Hexagonal Hf3P2S3 from first principles

The formula and the starting structure were drawn at random, so another structure may well be more stable.

Method
The geometry is from PBEsol (VASP, 450 eV cutoff) under symmetry constraints. Values from the machine-learned potential PET-OMat-S follow a separate relaxation.

Computing times, on virtual CPUs of a shared server
Method | k-points | One run
PBEsol (VASP) | 6×6×10 | 84 s on 1 CPU
r2SCAN+rVV10 (VASP) | 6×6×10 | 6.7 min on 1 CPU
PET-OMat-S | n/a | under 1 s on 1 CPU
One run is the wall time to compute the 8-atom cell from scratch, at fixed geometry with those k-points, plus any analysis of its bands, orbitals and charges, which differs between methods.

A machine-learned potential finds that this structure, once disturbed, distorts and gains at least 6 meV per atom. The density of states is a broadened average over interpolated bands, and can be 20% or more from the value at the Fermi level itself. The formation energy's elemental references include orthorhombic P and the S8 molecule.

Structure
The crystal is hexagonal (P-62m). Its primitive cell in fractional coordinates:
a, b, c = 7.023, 7.023, 3.499 Å; α, β, γ = 90°, 90°, 120°
P 0.3333 0.6667 0
P 0.6667 0.3333 0
S 0.7522 0.7522 0.5
S 0 0.2478 0.5
S 0.2478 0 0.5
Hf 0 0.5991 0.5
Hf 0.4009 0.4009 0.5
Hf 0.5991 0 0.5

Properties
Property | PBEsol | PET-OMat-S
Formation energy (eV/atom) | −1.204 | −1.129
Volume per atom (Å³) | 18.68 | 19.57
Density of states at E_F (states/eV per atom) | 0.15 | n/a

It has no band gap in PBEsol, and the states at the Fermi level are mainly Hf d, P p and S p.

Stability
At 0 K, PET-OMat-S finds it unstable against strain.